Relaxed structures from a DFT study of Mg on Ir's site in Ir (Fm-3m)

They can include metastable forms and reference structures, such as a clean host or a free molecule. Learned potentials proposed many of the starting structures, and made any amorphous part.

A periodic cell (Ir215Mg), relaxed in r2SCAN:
216
Lattice="0 11.5368 11.5368 11.5368 0 11.5368 11.5368 11.5368 0" pbc="T T T"
Mg 0 0 0
Ir 1.929 1.929 0
Ir 3.858 3.858 0
Ir 5.768 5.768 0
Ir 7.679 7.679 0
Ir 9.607 9.607 0
Ir 1.929 0 1.929
Ir 0 1.929 1.929
Ir 3.843 1.923 1.923
Ir 1.923 3.843 1.923
Ir 5.77 3.846 1.925
Ir 3.846 5.77 1.925
Ir 7.691 5.767 1.925
Ir 5.767 7.691 1.925
Ir 9.614 7.693 1.923
Ir 7.693 9.614 1.923
Ir 11.537 9.607 1.929
Ir 9.607 11.537 1.929
Ir 1.923 1.923 3.843
Ir 5.77 1.925 3.846
Ir 3.844 3.844 3.844
Ir 7.691 3.846 3.846
Ir 1.925 5.77 3.846
Ir 5.768 5.768 3.846
Ir 9.612 5.767 3.846
Ir 3.846 7.691 3.846
Ir 7.693 7.693 3.844
Ir 5.767 9.612 3.846
Ir 9.614 9.614 3.843
Ir 11.537 11.537 3.827
Ir 3.858 0 3.858
Ir 0 3.858 3.858
Ir 11.537 7.679 3.858
Ir 7.679 11.537 3.858
Ir 5.768 0 5.768
Ir 3.846 1.925 5.77
Ir 7.691 1.925 5.767
Ir 1.925 3.846 5.77
Ir 5.768 3.846 5.768
Ir 9.612 3.846 5.767
Ir 0 5.768 5.768
Ir 3.846 5.768 5.768
Ir 7.691 5.768 5.768
Ir 11.537 5.768 5.768
Ir 1.925 7.691 5.767
Ir 5.768 7.691 5.768
Ir 9.612 7.691 5.77
Ir 13.462 7.691 5.77
Ir 3.846 9.612 5.767
Ir 7.691 9.612 5.77
Ir 11.537 9.615 5.766
Ir 15.382 9.612 5.77
Ir 5.768 11.537 5.768
Ir 9.615 11.537 5.766
Ir 13.459 11.537 5.766
Ir 7.691 13.462 5.77
Ir 11.537 13.459 5.766
Ir 9.612 15.382 5.77
Ir 7.679 0 7.679
Ir 5.767 1.925 7.691
Ir 9.614 1.923 7.693
Ir 3.846 3.846 7.691
Ir 7.693 3.844 7.693
Ir 11.537 3.858 7.679
Ir 1.925 5.767 7.691
Ir 5.768 5.768 7.691
Ir 9.612 5.77 7.691
Ir 13.462 5.77 7.691
Ir 0 7.679 7.679
Ir 3.844 7.693 7.693
Ir 7.691 7.691 7.691
Ir 11.537 7.693 7.693
Ir 15.383 7.691 7.691
Ir 1.923 9.614 7.693
Ir 5.77 9.612 7.691
Ir 9.614 9.614 7.691
Ir 13.459 9.614 7.691
Ir 17.304 9.612 7.691
Ir 3.858 11.537 7.679
Ir 7.693 11.537 7.693
Ir 11.537 11.537 7.691
Ir 15.381 11.537 7.693
Ir 5.77 13.462 7.691
Ir 9.614 13.459 7.691
Ir 13.459 13.459 7.691
Ir 7.691 15.383 7.691
Ir 11.537 15.381 7.693
Ir 9.612 17.304 7.691
Ir 9.607 0 9.607
Ir 7.693 1.923 9.614
Ir 11.537 1.929 9.607
Ir 5.767 3.846 9.612
Ir 9.614 3.843 9.614
Ir 3.846 5.767 9.612
Ir 7.691 5.77 9.612
Ir 11.537 5.766 9.615
Ir 15.382 5.77 9.612
Ir 1.923 7.693 9.614
Ir 5.77 7.691 9.612
Ir 9.614 7.691 9.614
Ir 13.459 7.691 9.614
Ir 17.304 7.691 9.612
Ir 0 9.607 9.607
Ir 3.843 9.614 9.614
Ir 7.691 9.614 9.614
Ir 11.537 9.614 9.614
Ir 15.383 9.614 9.614
Ir 1.929 11.537 9.607
Ir 5.766 11.537 9.615
Ir 9.614 11.537 9.614
Ir 13.46 11.537 9.614
Ir 17.308 11.537 9.615
Ir 7.691 13.459 9.614
Ir 11.537 13.46 9.614
Ir 15.383 13.459 9.614
Ir 5.77 15.382 9.612
Ir 9.614 15.383 9.614
Ir 13.459 15.383 9.614
Ir 7.691 17.304 9.612
Ir 11.537 17.308 9.615
Ir 9.607 1.929 11.537
Ir 11.537 3.827 11.537
Ir 7.679 3.858 11.537
Ir 5.768 5.768 11.537
Ir 9.615 5.766 11.537
Ir 13.459 5.766 11.537
Ir 3.858 7.679 11.537
Ir 7.693 7.693 11.537
Ir 11.537 7.691 11.537
Ir 15.381 7.693 11.537
Ir 1.929 9.607 11.537
Ir 5.766 9.615 11.537
Ir 9.614 9.614 11.537
Ir 13.46 9.614 11.537
Ir 17.308 9.615 11.537
Ir 3.827 11.537 11.537
Ir 7.691 11.537 11.537
Ir 11.537 11.537 11.537
Ir 15.383 11.537 11.537
Ir 19.246 11.537 11.537
Ir 5.766 13.459 11.537
Ir 9.614 13.46 11.537
Ir 13.46 13.46 11.537
Ir 17.308 13.459 11.537
Ir 7.693 15.381 11.537
Ir 11.537 15.383 11.537
Ir 15.381 15.381 11.537
Ir 9.615 17.308 11.537
Ir 13.459 17.308 11.537
Ir 11.537 19.246 11.537
Ir 7.691 5.77 13.462
Ir 11.537 5.766 13.459
Ir 5.77 7.691 13.462
Ir 9.614 7.691 13.459
Ir 13.459 7.691 13.459
Ir 7.691 9.614 13.459
Ir 11.537 9.614 13.46
Ir 15.383 9.614 13.459
Ir 5.766 11.537 13.459
Ir 9.614 11.537 13.46
Ir 13.46 11.537 13.46
Ir 17.308 11.537 13.459
Ir 7.691 13.459 13.459
Ir 11.537 13.46 13.46
Ir 15.383 13.459 13.459
Ir 19.23 13.46 13.46
Ir 9.614 15.383 13.459
Ir 13.459 15.383 13.459
Ir 17.304 15.382 13.462
Ir 21.15 15.38 13.46
Ir 11.537 17.308 13.459
Ir 15.382 17.304 13.462
Ir 13.46 19.23 13.46
Ir 15.38 21.15 13.46
Ir 9.612 5.77 15.382
Ir 7.691 7.691 15.383
Ir 11.537 7.693 15.381
Ir 5.77 9.612 15.382
Ir 9.614 9.614 15.383
Ir 13.459 9.614 15.383
Ir 7.693 11.537 15.381
Ir 11.537 11.537 15.383
Ir 15.381 11.537 15.381
Ir 9.614 13.459 15.383
Ir 13.459 13.459 15.383
Ir 17.304 13.462 15.382
Ir 21.15 13.46 15.38
Ir 11.537 15.381 15.381
Ir 15.383 15.383 15.383
Ir 19.23 15.38 15.38
Ir 13.462 17.304 15.382
Ir 17.305 17.305 15.383
Ir 15.38 19.23 15.38
Ir 13.46 21.15 15.38
Ir 9.612 7.691 17.304
Ir 7.691 9.612 17.304
Ir 11.537 9.615 17.308
Ir 9.615 11.537 17.308
Ir 13.459 11.537 17.308
Ir 11.537 13.459 17.308
Ir 15.382 13.462 17.304
Ir 13.462 15.382 17.304
Ir 17.305 15.383 17.305
Ir 15.383 17.305 17.305
Ir 19.227 17.305 17.305
Ir 17.305 19.227 17.305
Ir 11.537 11.537 19.246
Ir 13.46 13.46 19.23
Ir 15.38 15.38 19.23
Ir 17.305 17.305 19.227
Ir 19.23 19.23 19.23
Ir 21.15 21.15 19.23
Ir 15.38 13.46 21.15
Ir 13.46 15.38 21.15
Ir 21.15 19.23 21.15
Ir 19.23 21.15 21.15
